Relaxed structures: amorphous SiO2/HfO2 with an oxide layer of 75% Ga and 25% Ho

Each slab has the added oxide between SiO2 below and HfO2 above. Learned potentials melted, quenched and relaxed it. DFT then relaxed only its middle, for up to 12 steps.

A slab (Ga6Hf24Ho2O108Si24), relaxed in r2SCAN:
164
Lattice="10.5 0 0 0 10.5 0 0 0 30" pbc="T T F"
O 4.485 0.013 5.417
O 4.401 7.62 5.479
O 4.502 2.638 5.963
Si 3.951 9.093 6.016
O 2.312 8.982 6.057
O 3.802 5.15 6.159
Si 5.057 1.201 6.414
O 6.688 1.162 6.579
O 2.048 3.235 6.791
Si 3.596 3.694 6.807
Si 4.222 6.594 6.76
O 0.42 6.954 7.194
Si 1.615 8.083 7.266
O 10.227 4.294 7.416
O 8.996 0.065 7.466
O 5.656 6.439 7.502
O 4.698 9.013 7.479
O 8.428 6.353 7.692
O 2.917 7.122 7.675
Si 7.608 0.792 7.895
O 4.47 0.941 7.931
Si 0.862 3.185 7.891
Si 9.959 5.845 7.933
O 0.477 1.61 8.074
O 0.916 9.347 8.067
Si 10.395 0.1 8.328
O 4.059 3.789 8.355
Si 6.963 6.134 8.395
Si 5.059 10.08 8.627
O 6.933 4.547 8.685
O 8.03 2.126 8.766
O 6.671 10.283 8.794
O 1.39 3.783 9.318
O 10.336 5.927 9.49
Si 7.262 3.273 9.621
O 6.703 7.005 9.731
Si 4.372 3.145 9.818
O 10.112 10.498 9.92
O 5.863 2.55 9.956
O 4.345 9.918 10.07
Si 0.811 4.936 10.316
O 3.496 1.92 10.449
O 8.729 8.35 10.44
O 4.306 4.399 10.799
O 2.038 5.741 10.932
O 8.03 3.734 10.952
Si 7.503 7.489 11.048
Si 3.694 0.481 11.143
Si 9.728 9.426 11.062
O 10.395 4.42 11.516
O 2.243 0.02 11.625
Si 3.448 5.444 11.635
O 4.22 6.83 11.694
O 8.177 6.21 11.762
O 0.488 8.722 11.81
Si 8.846 4.744 11.94
O 6.582 8.392 12.072
O 8.93 10.185 12.235
O 4.626 0.164 12.511
Si 1.567 9.523 12.731
O 7.818 1.762 13.028
Hf 4.631 8.212 12.978
O 3.246 4.807 13.122
Ga 9.516 0.986 13.402
O 6.214 3.917 13.45
O 2.664 8.558 13.404
O 8.963 4.58 13.524
O 3.703 2.187 13.58
Ho 7.151 10.007 13.673
O 0.841 10.444 13.867
O -0.001 2.293 14.081
Si 7.002 2.656 14.081
Si 4.451 0.772 14.17
Si 3.229 3.6 14.205
O 5.389 6.935 14.237
O 5.929 1.447 14.6
Ga 5.594 5.18 14.553
O 5.071 9.63 14.613
O 8.787 0.15 14.913
O 1.825 3.429 14.936
Hf 10.242 4.182 14.982
O 0.676 5.961 14.959
O 7.942 3.15 15.322
O 7.566 8.464 15.261
O 3.221 0.59 15.355
O 4.245 4.144 15.392
Hf 1.157 1.349 15.498
O 3.546 6.693 16.058
Hf 1.607 7.079 16.236
O 6.256 5.442 16.316
Ho 5.809 7.718 16.391
Hf 8.808 9.417 16.456
O 0.138 2.772 16.63
Ga 7.639 4.319 16.714
O 0.156 10.487 16.704
O 9.355 5.058 16.898
Ga 3.768 10.27 16.977
O 10.307 7.901 17.224
Hf 3.775 5.079 17.275
O 7.404 0.098 17.404
O 2.447 8.759 17.376
O 4.952 1.435 17.47
O 2.724 3.333 17.489
O 1.791 5.639 17.594
O 7.245 2.818 17.779
O 2.401 0.715 17.891
Si 6.511 1.369 17.91
O 7.731 8.056 17.913
O 4.956 9.185 17.886
Hf 0.757 3.836 18.195
O 4.853 6.625 18.316
Hf 9.193 6.641 18.483
Hf 0.951 9.772 18.469
Ga 3.452 2.075 18.6
O 7.617 5.298 18.831
Hf 3.587 8.158 19.313
O 9.666 2.682 19.425
Ga 8.035 3.449 19.414
O 4.098 4.46 19.395
O 10.437 5.27 19.423
O 6.62 0.998 19.496
Hf 7.33 9.492 19.457
O 9.351 9.614 19.501
O 1.499 8.189 19.714
O 1.698 3.029 19.785
Hf 5.737 5.573 19.869
O 1.198 0.256 20.206
O 6.451 3.531 20.231
O 4.068 1.887 20.3
O 6.738 7.846 20.386
O 3.858 9.694 20.426
O 9.378 7.16 20.548
O 3.989 6.927 20.898
Hf 0.388 1.957 21.031
Hf 3.163 3.658 21.212
Hf 5.849 1.835 21.353
Hf 10.483 8.953 21.375
Hf 0.071 5.528 21.478
O 6.582 5.63 21.637
O 6.627 10.374 21.594
O 2.082 5.245 21.739
Hf 2.986 0.154 21.974
O 10.176 3.578 22.02
O 10.134 0.41 22.117
O 2.234 2.082 22.146
Hf 7.848 7.197 22.056
O 4.868 3.706 22.248
O 7.656 2.285 22.312
O 1.7 9.209 22.278
O 0.614 7.12 22.526
Hf 2.705 7.278 22.529
O 8.79 8.876 22.673
O 4.702 0.896 22.798
O 8.912 5.619 22.762
Hf 8.424 0.535 23.232
O 3.822 9.01 23.23
Hf 5.742 9.461 23.211
Hf 5.509 5.419 23.271
Hf 8.548 3.662 23.447
O 6.307 7.489 23.382
O 3.755 6.15 23.774
O 6.894 4.42 24.245
O 9.146 2.006 24.351
O 6.982 10.342 24.402

A slab (Ga6Hf24Ho2O108Si24), relaxed in r2SCAN:
164
Lattice="10.5 0 0 0 10.5 0 0 0 29" pbc="T T F"
O 0.985 2.749 5.445
O 1.237 5.369 5.571
O 4.037 5.784 5.643
O 2.121 0.061 5.819
O 10.129 0.573 5.819
O 2.299 7.861 5.796
O 9.185 4.072 6.027
Si 0.334 4.105 6.142
O 6.572 4.59 6.13
Si 2.515 6.272 6.12
O 8.583 8.67 6.124
Si 1.067 1.28 6.154
O 7.373 2.01 6.207
O 6.233 7.219 6.191
Si 5.492 5.781 6.457
Si 7.741 3.559 6.658
Si 1.964 9.177 6.694
Si 9.562 9.841 6.732
O 6.373 9.893 6.664
Si 7.108 8.425 6.823
Si 7.122 0.737 7.222
O 0.416 9.106 7.244
O 8.574 0.166 7.749
O 1.441 1.63 7.723
O 0.587 4.054 7.743
O 2.531 6.176 7.737
O 5.068 5.57 8.017
O 2.905 9.26 8.02
O 7.752 3.458 8.314
O 3.155 3.699 8.287
O 7.347 8.009 8.383
O 6.284 1.317 8.478
Si 1.657 3.068 8.459
Si 3.575 5.255 8.571
Si 7.214 2.36 9.38
Si 2.652 9.447 9.619
Si 7.777 8.122 9.942
O 2.515 0.503 10.027
O 1.33 2.827 10.038
O 8.457 1.66 10.144
O 3.555 5.704 10.079
O 9.065 9.141 10.075
O 1.239 8.872 10.228
O 4.042 8.932 10.243
O 6.217 2.965 10.503
O 8.321 6.708 10.58
O 6.58 8.729 10.845
Si 2.28 1.817 10.878
O 3.719 2.55 11.001
O 5.486 0.514 11.132
Si 10.358 9.053 11.059
Si 5.176 9.411 11.316
Si 5.196 2.063 11.363
Si 3.722 6.097 11.629
Ga 8.896 1.148 11.769
O 5.285 6.47 12.016
O 2.73 7.277 12.002
O 10.289 10.48 11.963
Si 9.011 6.631 12.085
O 10.104 7.841 12.088
O 1.88 1.654 12.439
O 3.405 4.772 12.441
O 9.716 5.247 12.555
O 6.9 4.507 12.807
O 4.629 9.239 12.811
O 5.352 2.43 12.96
O 8.053 2.074 13.056
Si 6.379 6.027 13.115
O 7.739 6.919 13.079
Ga 3.211 8.283 13.434
Si 6.796 3.057 13.477
Hf 2.906 3.342 13.614
Ga 1.132 0.451 13.745
O 1.101 3.997 14.077
Si 10.296 5.022 14.114
O 1.729 9.261 14.099
O 0.032 1.573 14.629
O 5.845 5.982 14.641
O 0.133 6.486 14.591
O 8.493 10.405 14.707
O 3.043 7.064 14.827
O 2.66 1.769 14.924
O 6.898 3.009 15.075
O 9.216 4.26 15.072
O 3.783 4.07 15.242
O 6.189 9.181 15.33
Hf 8.587 1.714 15.401
Ga 1.149 7.724 15.395
Ga 4.207 5.872 15.629
Hf 0.995 2.833 16.116
Ho 7.378 5.184 16.196
O 10.099 8.67 16.169
Ga 3.93 2.132 16.301
Hf 8.012 9.311 16.288
Si 5.189 9.46 16.519
O 4.617 0.445 16.601
O 1.207 4.63 16.727
O 7.459 7.272 16.787
O 7.752 0.812 17.021
O 4.179 8.281 16.972
O 9.848 2.177 17.07
O 5.234 5.715 17.222
O 1.687 7.411 17.185
O 2.371 2.096 17.404
O 5.272 2.818 17.352
O 6.245 9.323 17.876
O 9.742 6.337 17.95
Hf 10.382 8.296 18.118
O 7.173 4.662 18.398
Hf 6.119 7.305 18.354
O 8.961 9.641 18.434
Hf 1.401 5.463 18.492
O 1.338 9.825 18.466
Hf 2.921 8.429 18.606
O 3.261 4.775 18.714
Ho 5.781 0.842 18.798
Hf 9.229 1.112 18.784
Hf 5.028 4.086 18.791
Hf 2.343 1.016 19.112
O 3.848 10.14 19.065
Hf 8.852 5.321 19.328
O 0.089 4.365 19.378
O 7.61 1.934 19.535
O 1.078 7.358 19.535
O 4.347 7.376 19.51
O 0.51 1.721 19.561
O 4.163 2.242 19.581
O 7.652 7.113 19.589
O 2.345 0.716 21.211
O 5.854 0.72 21.209
O 9.355 0.719 21.204
O 2.343 5.968 21.213
O 5.852 5.973 21.209
O 9.35 5.972 21.215
O 2.348 3.24 21.411
O 5.851 3.244 21.401
O 9.349 3.246 21.402
O 2.358 8.493 21.408
O 5.857 8.496 21.399
O 9.36 8.494 21.407
Hf 0.597 2.126 21.694
Hf 4.1 2.128 21.696
Hf 7.602 2.128 21.69
Hf 0.607 7.377 21.701
Hf 4.107 7.379 21.694
Hf 7.606 7.379 21.695
Hf 2.349 4.711 22.796
Hf 5.852 4.713 22.79
Hf 9.349 4.712 22.796
Hf 2.358 9.962 22.796
Hf 5.859 9.961 22.791
Hf 9.36 9.964 22.792
O 0.601 0.751 23.165
O 4.103 0.753 23.164
O 7.611 0.753 23.159
O 0.595 3.56 23.223
O 4.103 3.564 23.221
O 7.598 3.562 23.219
O 0.601 6.001 23.173
O 4.099 6.003 23.162
O 7.598 6.005 23.168
O 0.611 8.809 23.228
O 4.113 8.812 23.223
O 7.606 8.812 23.221

A slab (Ga6Hf24Ho2O108Si24), relaxed in r2SCAN:
164
Lattice="10.5 0 0 0 10.5 0 0 0 29" pbc="T T F"
O 5.09 1.649 5.302
O 2.459 2.173 5.318
O 3.092 10.142 5.285
O 7.808 2.2 5.567
O 2.63 7.328 5.592
Si 3.602 1.123 5.788
O 6.095 4.151 5.829
O 10.441 2.784 5.882
O 9.418 0.23 6.046
Si 6.279 2.517 6.019
O 2.141 4.635 5.976
O 0.182 6.115 6.038
Si 3.26 8.761 6.135
Si 1.507 3.139 6.215
Si 9.194 1.832 6.344
Si 1.749 6.162 6.368
O 4.846 8.746 6.359
O 8.343 5.433 6.475
O 9.32 8.074 6.602
Si 6.777 5.261 6.819
O 6.265 6.781 6.774
O 7.219 9.412 6.897
Si 9.443 6.507 6.974
Si 8.832 9.543 6.998
Si 6.088 8.315 7.265
O 3.617 1.126 7.418
O 6.202 2.205 7.618
O 2.619 8.9 7.613
O 1.699 2.822 7.809
O 8.988 1.961 7.968
O 1.749 6.509 7.975
O 6.53 4.688 8.319
Si 3.077 2.262 8.445
O 4.138 3.494 8.546
O 9.324 9.931 8.497
O 9.465 6.393 8.605
Si 5.746 3.326 8.696
Si 2.61 7.685 8.687
O 5.972 8.357 8.897
O 3.969 6.852 9.001
Si 9.057 0.88 9.218
O 2.939 1.626 9.891
Si 5.083 7.537 9.976
O 1.994 8.204 10.066
O 10.345 1.055 10.202
O 6.026 2.816 10.183
Si 9.592 6.062 10.157
O 7.796 0.985 10.25
O 9.466 4.464 10.501
O 5.848 6.396 10.828
O 0.435 6.43 10.906
O 8.395 6.851 10.917
O 4.458 8.639 10.983
Si 6.569 1.63 11.15
Si 1.758 7.21 11.348
O 5.541 0.395 11.403
Si 2.847 1.924 11.461
O 2.949 6.139 11.549
Si 0.027 1.559 11.712
O 1.361 2.478 11.79
Si 7.16 6.26 11.767
O 3.01 0.372 12.031
Si 9.036 4.058 12.011
Si 4.425 9.903 11.984
O 3.834 3.023 12.086
O 7.533 4.689 12.127
O 9.27 2.47 12.177
O 6.747 2.278 12.605
Ga 3.427 4.757 12.576
O 1.516 8.126 12.636
O 0.23 0.464 12.901
O 9.962 4.662 13.216
O 6.993 6.968 13.182
O 4.184 9.363 13.478
Ga 5.911 3.477 13.713
O 4.822 4.998 13.763
Hf 2.134 9.596 13.793
O 2.094 4.754 13.899
Si 0.585 4.375 14.335
Ga 10.258 1.041 14.619
O 0.466 2.822 14.99
O 7.102 4.332 14.964
Hf 6.73 6.447 15.044
O 2.465 0.688 15.098
O 5.603 2.156 15.08
O 0.334 9.875 15.217
O 6.907 8.553 15.295
O 2.446 8.29 15.387
O 8.659 1.081 15.499
O 0.433 5.395 15.588
Ho 2.967 6.125 15.583
Ga 4.032 1.513 15.79
Hf 7.405 2.534 16.121
O 5.011 6.911 16.098
O 8.43 6.689 16.243
Ho 8.899 9.024 16.241
O 3.24 3.09 16.341
Ga 1.54 2.67 16.676
Hf 5.583 8.903 16.733
O 4.259 10.387 16.724
Hf 1.898 9.743 16.81
Hf 9.624 5.305 17.147
O 8.393 3.839 17.258
O 0.187 8.915 17.579
O 1.368 1.116 17.691
O 6.617 1.702 17.701
O 2.55 5.867 17.691
O 7.339 9.337 17.709
O 0.632 3.838 17.782
O 2.57 8.602 18.317
O 5.356 8.075 18.592
O 10.373 6.091 18.839
Hf 3.689 7.02 18.91
O 9.309 1.522 19.243
Hf 1.451 4.935 19.266
O 4.489 5.257 19.306
Hf 7.388 1.578 19.472
Hf 0.578 8.313 19.509
O 9.159 8.421 19.567
Hf 7.229 8.455 19.577
Hf 0.685 1.446 19.661
Ga 6.067 4.965 20.054
O 1.693 3.135 20.166
O 6.984 3.377 20.194
O 7.055 6.519 20.202
O 2.042 6.767 20.183
O 1.309 10.144 20.154
O 7.009 10.296 20.277
O 0.475 1.449 21.88
O 5.724 1.444 21.892
O 0.47 4.945 21.88
O 5.72 4.939 21.894
O 0.472 8.447 21.882
O 5.721 8.435 21.893
O 3.004 1.444 22.076
O 8.253 1.442 22.085
O 3 4.948 22.078
O 8.247 4.939 22.093
O 3.002 8.446 22.078
O 8.25 8.441 22.088
Hf 1.887 3.195 22.359
Hf 7.136 3.189 22.38
Hf 1.886 6.696 22.361
Hf 7.136 6.69 22.38
Hf 1.887 10.196 22.362
Hf 7.139 10.191 22.375
Hf 4.47 1.442 23.472
Hf 9.728 1.443 23.471
Hf 4.469 4.943 23.474
Hf 9.727 4.94 23.472
Hf 4.469 8.442 23.474
Hf 9.726 8.442 23.472
O 0.523 3.195 23.837
O 0.522 6.693 23.838
O 0.521 10.198 23.837
O 5.765 10.192 23.843
O 3.323 3.195 23.889
O 5.766 3.189 23.852
O 8.58 3.189 23.905
O 3.323 6.697 23.893
O 5.766 6.688 23.852
O 8.582 6.693 23.902
O 3.322 10.194 23.896
O 8.58 10.194 23.902

A slab (Ga6Hf24Ho2O108Si24), relaxed in r2SCAN:
164
Lattice="10.5 0 0 0 10.5 0 0 0 29" pbc="T T F"
O 4.387 8.602 5.364
O 2.157 7.042 5.505
O 7.006 9.18 5.53
O 1.742 9.541 5.583
O 4.971 0.527 5.775
O 9.665 8.575 5.792
Si 2.89 8.423 5.94
Si 5.517 9.542 6.081
O 5.868 2.868 6.219
O 2.182 4.626 6.244
O 10.315 5.756 6.184
O 10.125 0.453 6.312
O 7.888 6.806 6.288
O 8.047 4.34 6.389
Si 8.16 8.385 6.363
Si 0.329 9.527 6.402
O 3.144 2.26 6.527
Si 1.388 6 6.482
Si 4.702 1.822 6.686
O 0.4 2.81 6.703
Si 8.85 5.644 6.853
Si 1.938 3.24 7.007
Si 7.188 3.207 7.111
Si 9.874 1.693 7.284
O 8.286 2.009 7.266
O 3.113 8.473 7.557
O 5.635 9.435 7.695
O 0.643 9.047 7.94
O 1.496 6.551 8.013
O 8.072 8.752 7.957
O 4.987 1.571 8.278
O 8.966 5.626 8.476
Si 1.843 8.073 8.481
O 1.97 3.516 8.592
O 6.578 3.609 8.581
O 10.328 1.296 8.769
Si 6.776 9.222 8.821
O 7.544 0.172 9.241
Si 5.482 2.711 9.37
Si 9.081 0.441 9.767
O 4.145 3.412 9.924
Si 9.364 5.921 10.036
O 2.357 8.429 9.969
Si 2.549 3.305 10.07
O 6.095 8.567 10.07
O 0.421 6.335 10.352
O 8.486 7.19 10.468
O 9.423 9.58 10.629
O 1.946 1.932 10.711
O 6.288 2.39 10.693
O 8.804 1.494 10.995
O 2.08 4.462 11.076
O 9.094 4.715 11.127
Si 2.852 8.398 11.529
Si 7.225 1.541 11.649
Si 1.412 5.838 11.56
Si 8.736 8.359 11.56
Si 5.952 9.14 11.599
O 6.322 0.193 11.769
Ga 0.656 1.909 11.913
O 4.409 8.762 11.89
O 2.578 6.862 11.958
O 7.257 8.476 12.307
O 1.903 9.393 12.35
Si 9.609 4.6 12.695
O 9.7 8.015 12.768
O 10.242 3.092 12.907
O 0.49 5.518 12.857
O 7.497 2.271 13.015
O 0.9 0.945 13.417
Si 1.706 10.026 13.843
O 8.738 5.012 13.935
Ga 9.445 8.313 14.531
O 3.146 10.163 14.499
Si 7.312 2.112 14.639
Ga 0.16 2.243 14.809
O 0.63 9.214 14.756
O 6.49 0.75 14.893
O 6.484 3.365 15.175
O 8.865 2.047 15.261
O 1.244 3.536 15.541
O 8.729 9.736 15.452
Ho 0.214 5.496 15.64
Ho 7.425 5.154 15.798
O 8.993 7.049 15.758
O 1.74 6.916 15.926
O 1.161 1.048 15.962
Ga 3.953 10.12 16.098
O 5.458 9.065 16.231
Ga 7.043 10.131 16.217
Ga 10.369 10.236 16.281
O 9.072 4.332 16.695
O 3.869 1.197 17.106
Hf 1.953 2.456 17.323
O 9.724 0.823 17.614
O 7.015 1.238 17.584
O 7.003 6.558 17.578
O 3.286 9.145 17.616
O 3.577 3.676 17.732
O 3.773 6.574 17.728
Hf 1.868 7.516 17.735
O 0.145 8.939 17.658
O 6.864 3.823 17.79
O 0.052 6.3 17.76
O 7.359 9.113 17.836
Hf 8.772 2.65 17.885
Hf 5.302 2.492 18.048
Hf 8.889 7.601 18.02
Hf 5.34 7.765 18.036
O 0.282 3.261 18.086
O 1.789 1.03 18.865
Hf 0.18 4.932 19.32
Hf 3.578 5.116 19.29
Hf 7.044 5.173 19.331
Hf 3.415 10.361 19.286
Hf 10.48 10.401 19.311
Hf 7.147 0.009 19.35
O 5.223 1.031 19.431
O 1.867 6.251 19.377
O 8.761 6.291 19.498
O 5.381 6.292 19.575
O 5.243 9.006 19.624
O 8.743 1.116 19.736
O 5.279 3.717 19.745
O 8.776 3.773 19.664
O 8.934 8.984 19.712
O 1.918 3.826 19.832
O 1.801 9.111 19.779
O 0.062 4.91 21.411
O 3.563 4.91 21.412
O 7.065 4.907 21.412
O 0.071 10.161 21.407
O 3.57 10.156 21.407
O 7.064 10.159 21.41
O 0.063 2.384 21.605
O 3.566 2.382 21.598
O 7.061 2.382 21.602
O 0.06 7.633 21.606
O 3.564 7.631 21.608
O 7.068 7.629 21.599
Hf 1.814 3.5 21.891
Hf 5.313 3.501 21.893
Hf 8.812 3.499 21.893
Hf 1.813 8.747 21.89
Hf 5.317 8.747 21.892
Hf 8.813 8.749 21.89
Hf 0.065 0.912 22.991
Hf 3.566 0.912 22.989
Hf 7.063 0.914 22.994
Hf 0.059 6.162 22.996
Hf 3.561 6.161 22.998
Hf 7.064 6.163 22.995
O 1.818 2.058 23.414
O 5.311 2.062 23.421
O 8.812 2.062 23.42
O 1.811 4.866 23.367
O 5.311 4.869 23.368
O 8.811 4.869 23.366
O 1.807 7.308 23.42
O 5.316 7.31 23.419
O 8.81 7.314 23.426
O 1.818 10.116 23.362
O 5.317 10.119 23.364
O 8.818 10.122 23.359

A slab (Ga6Hf24Ho2O108Si24), relaxed in r2SCAN:
164
Lattice="10.5 0 0 0 10.5 0 0 0 29" pbc="T T F"
O 2.104 0.169 5.526
O 1.002 2.716 5.463
O 2.278 7.878 5.485
O 9.487 4.816 5.581
O 1.642 5.239 5.592
O 3.65 2.209 5.729
O 10.461 9.365 5.788
Si 0.465 4.179 6.006
Si 2.14 1.703 6.078
Si 1.547 9.244 6.067
O 7.857 9.764 6.134
O 6.905 5.936 6.229
O 4.192 6.049 6.171
Si 2.596 6.413 6.19
O 9.032 7.354 6.171
O 5.622 3.816 6.327
Si 8.516 5.862 6.442
O 6.033 1.217 6.5
Si 9.152 8.893 6.6
Si 4.952 2.414 6.676
Si 5.515 5.344 6.843
Si 6.982 0.121 7.202
O 0.287 3.91 7.596
O 2.01 1.713 7.714
O 2.138 6.531 7.745
O 1.738 9.137 7.671
O 8.753 5.523 8.006
O 6.092 9.52 8.032
O 8.085 0.843 8.186
O 4.447 2.524 8.227
O 9.304 9.105 8.235
O 5.449 5.414 8.479
O 3.814 0.083 8.594
Si 2.284 7.912 8.567
Si 9.769 4.477 8.696
Si 3.244 1.565 8.756
O 3.886 8.082 8.816
Si 4.805 9.402 9.003
O 8.823 3.258 9.431
O 6.64 7.513 9.639
Si 10.261 8.966 9.646
O 1.139 8.054 9.691
Si 6.192 5.973 9.816
Ga 8.445 0.858 9.887
O 0.044 5.084 10.03
O 0.144 0.09 10.131
O 2.435 1.701 10.142
O 7.549 5.218 10.259
O 5.276 9.51 10.539
O 7.859 9.774 10.454
Si 6.704 8.726 10.72
Si 7.814 3.65 10.793
O 5.058 5.772 10.945
Si 1.458 0.74 11.008
O 9.668 8.298 10.997
O 6.218 3.4 11.166
O 8.039 1.831 11.356
O 3.616 3.667 11.607
Si 10.218 4.946 11.613
O 2.367 10.049 11.617
Si 5.043 4.384 11.797
O 8.949 4 11.963
O 6.765 8.039 12.174
O 1.077 1.72 12.254
O 9.764 6.258 12.473
Si 10.001 7.874 12.516
Ga 2.248 3.207 12.604
O 0.892 4.455 12.63
Si 7.862 1.347 12.983
Si 3.133 10.153 13.056
O 4.216 0.84 13.191
O 0.916 8.159 13.151
O 7.203 10.384 13.155
O 5.322 4.746 13.331
Si 7.359 8.806 13.467
O 9.351 1.305 13.588
O 8.924 8.441 13.588
O 3.624 8.702 13.597
O 6.885 2.336 13.732
O 2.065 0.027 14.278
O 2.425 2.663 14.384
Ga 6.601 4.023 14.367
Hf 0.53 1.45 14.532
Ho 9.943 5.012 14.542
O 6.56 8.34 14.778
O 7.985 4.946 14.939
Hf 4.157 1.785 14.983
Ga 4.826 8.727 14.968
Ho 1.542 8.483 15.107
O 10.462 3.111 15.594
O 5.373 3.263 15.61
O 0.166 6.733 15.706
O 0.036 10.35 15.74
O 4.693 10.419 15.758
O 3.84 7.677 16.165
O 3.799 1.968 17.106
O 1.315 1.622 17.389
O 1.348 4.919 17.445
O 3.989 4.995 17.437
O 6.467 5.195 17.394
Ga 0.172 3.278 17.488
Hf 5.021 6.741 17.501
O 1.067 8.566 17.498
Ga 5.218 10.394 17.53
O 6.321 1.425 17.555
Hf 5.261 3.366 17.626
O 6.021 8.648 17.566
Hf 0.031 0.076 17.678
Hf 0.078 6.513 17.655
O 9.438 4.712 17.968
O 9.429 1.905 18.085
O 8.796 7.099 18.479
O 8.762 10.028 18.488
O 3.692 10.201 18.612
Hf 2.687 1.65 18.848
Hf 7.723 1.399 18.941
Hf 7.755 5.231 18.871
Hf 2.647 4.961 18.953
O 3.7 7.009 18.961
Hf 2.448 8.601 18.981
Hf 7.463 8.565 18.96
O 3.917 3.268 19.276
O 6.831 3.337 19.27
O 1.313 3.283 19.404
O 1.216 6.763 19.415
O 6.408 6.791 19.434
O 1.242 10.357 19.424
O 6.447 10.311 19.52
O 2.424 1.565 21.074
O 7.671 1.561 21.062
O 2.428 5.063 21.081
O 7.674 5.068 21.065
O 2.425 8.558 21.074
O 7.673 8.56 21.069
O 5.145 1.554 21.263
O 10.4 1.564 21.264
O 5.15 5.057 21.271
O 10.401 5.06 21.268
O 5.148 8.554 21.269
O 10.399 8.562 21.262
Hf 6.261 3.306 21.546
Hf 1.018 3.312 21.563
Hf 1.019 6.811 21.559
Hf 6.267 6.807 21.557
Hf 1.016 10.311 21.554
Hf 6.262 10.306 21.552
Hf 8.928 1.561 22.648
Hf 3.68 1.553 22.659
Hf 3.683 5.054 22.664
Hf 8.928 5.06 22.651
Hf 3.68 8.553 22.66
Hf 8.931 8.561 22.651
O 2.389 3.306 23.038
O 7.636 3.313 23.014
O 2.388 6.813 23.036
O 7.638 6.812 23.03
O 2.389 10.31 23.026
O 7.636 10.317 23.02
O 4.832 3.3 23.082
O 10.076 3.309 23.084
O 4.832 6.803 23.087
O 10.078 6.813 23.078
O 4.831 10.303 23.084
O 10.078 10.311 23.077

A slab (Ga6Hf24Ho2O108Si24), relaxed in r2SCAN:
164
Lattice="10.5 0 0 0 10.5 0 0 0 29" pbc="T T F"
O 3.56 4.599 5.314
O 1.228 3.155 5.517
O 5.62 2.829 5.641
O 6.222 5.467 5.568
O 1.014 5.761 5.667
O 0.452 0.403 5.912
O 6.392 0.08 6.025
Si 5.069 4.354 5.961
Si 2.032 4.522 5.966
O 8.871 6.285 5.982
O 6.923 8.059 6.09
O 0.21 8.219 6.172
Si 7.275 6.494 6.323
Si 0.953 1.858 6.478
Si 10.4 6.647 6.468
Si 6.131 1.59 6.593
Si 10.399 9.663 6.845
Si 7.186 9.444 6.904
O 8.786 9.761 7.015
O 2.431 1.623 7.088
O 7.603 1.926 7.152
O 10.278 2.245 7.532
O 4.848 4.446 7.568
O 2.263 4.556 7.578
O 5.017 1.381 7.746
O 8.531 4.134 7.908
O 7.056 6.276 7.915
Si 8.781 2.547 8.039
O 0.083 6.417 8.079
Si 3.51 1.493 8.28
O 0.661 9.747 8.29
O 6.623 9.384 8.44
Si 3.548 4.322 8.537
Si 7.683 5.137 8.846
O 3.064 0.186 9.089
O 3.448 2.837 9.184
Si 1.701 9.937 9.511
O 8.575 2.112 9.562
O 3.733 5.425 9.672
Si 10.285 6.191 9.661
O 8.719 5.86 9.84
O 6.634 4.45 9.863
O 0.624 4.837 10.086
Si 6.446 9.413 10.064
O 2.372 8.601 10.155
O 6.636 0.474 10.405
O 0.906 0.358 10.578
O 0.131 7.353 10.688
O 5.006 8.836 10.657
Si 7.772 1.514 10.838
O 7.668 8.672 10.863
Si 3.758 5.292 11.275
Si 3.554 8.424 11.282
Si 6.578 4.162 11.468
Si 0.984 4.287 11.552
O 9.046 0.946 11.684
Si 0.156 1.205 11.707
O 6.93 2.605 11.658
O 0.455 2.777 11.719
O 2.599 4.276 11.749
O 3.46 6.822 11.75
O 5.077 4.619 11.895
O 7.595 4.883 12.454
Si 7.933 8.727 12.479
Ho 0.911 7.594 12.593
O 2.844 9.029 12.619
O 0.459 5.304 12.705
O 3.516 1.51 13.041
O 9.534 9.078 12.975
O 0.655 0.579 13.146
O 7.799 7.288 13.097
O 6.89 9.772 13.079
Si 7.601 5.847 13.774
Ga 3.424 2.949 14.009
Si 10.036 10.259 14.045
Ho 2.768 10.472 14.348
O 8.911 0.731 14.538
O 2.266 4.263 14.578
O 6.232 5.851 14.591
O 8.86 5.443 14.668
O 0.615 7.045 14.722
Hf 0.297 4.986 14.789
Ga 6.539 10.199 14.782
O 6.634 1.533 15.209
O 0.469 9.652 15.201
O 4.761 3.48 15.382
O 4.737 10.265 15.355
O 10.129 3.226 15.479
O 2.945 1.923 15.713
Hf 8.512 2.208 15.835
O 2.689 8.639 15.898
O 7.481 9.226 16.02
Ga 5.752 5.037 16.108
Hf 4.914 1.561 16.325
Hf 0.904 8.032 16.416
O 7.301 3.718 16.596
Hf 2.942 4.036 16.558
O 1.27 5.431 16.695
O 4.113 5.488 16.867
O 9.004 1.102 17.474
Ga 3.511 9.076 17.477
O 3.015 0.321 17.74
O 6.244 0.592 17.734
O 6.512 5.938 17.688
Hf 7.922 9.819 17.758
O 9.514 6.014 17.891
O 9.865 8.718 17.879
O 4.552 2.628 18.131
Hf 7.993 4.652 18.243
Ga 0.641 4.788 18.311
O 2.083 8.016 18.303
O 2.034 3.455 18.376
O 4.944 8.472 18.358
O 9.81 3.581 18.574
Hf 2.648 1.626 19.122
Hf 5.931 7.08 19.209
O 7.624 8.356 19.152
Hf 5.99 1.741 19.332
Hf 9.371 7.355 19.309
Hf 9.409 1.826 19.375
O 7.499 3.092 19.403
Ga 2.586 6.873 19.576
O 0.747 1.005 19.739
O 7.828 0.565 19.828
O 0.885 5.994 19.774
O 4.213 6.085 19.847
O 7.827 5.946 19.892
O 4.298 0.792 19.968
O 2.524 1.923 21.492
O 6.026 1.927 21.489
O 9.518 1.929 21.493
O 2.54 7.172 21.485
O 6.033 7.176 21.485
O 9.526 7.177 21.492
O 2.532 4.645 21.685
O 6.032 4.647 21.688
O 9.532 4.651 21.695
O 2.529 9.897 21.681
O 6.033 9.9 21.68
O 9.531 9.899 21.684
Hf 0.779 0.513 21.974
Hf 4.28 0.514 21.97
Hf 7.78 0.519 21.972
Hf 0.784 5.761 21.975
Hf 4.284 5.763 21.971
Hf 7.78 5.766 21.977
Hf 2.53 3.177 23.078
Hf 6.029 3.177 23.077
Hf 9.528 3.178 23.082
Hf 2.534 8.425 23.07
Hf 6.033 8.428 23.07
Hf 9.531 8.43 23.075
O 0.774 1.881 23.448
O 4.279 1.883 23.445
O 0.789 7.131 23.442
O 4.288 7.134 23.443
O 7.778 7.136 23.449
O 7.773 1.885 23.45
O 0.784 4.323 23.507
O 4.278 4.327 23.503
O 7.779 4.328 23.507
O 0.782 9.572 23.501
O 4.281 9.576 23.495
O 7.783 9.579 23.498
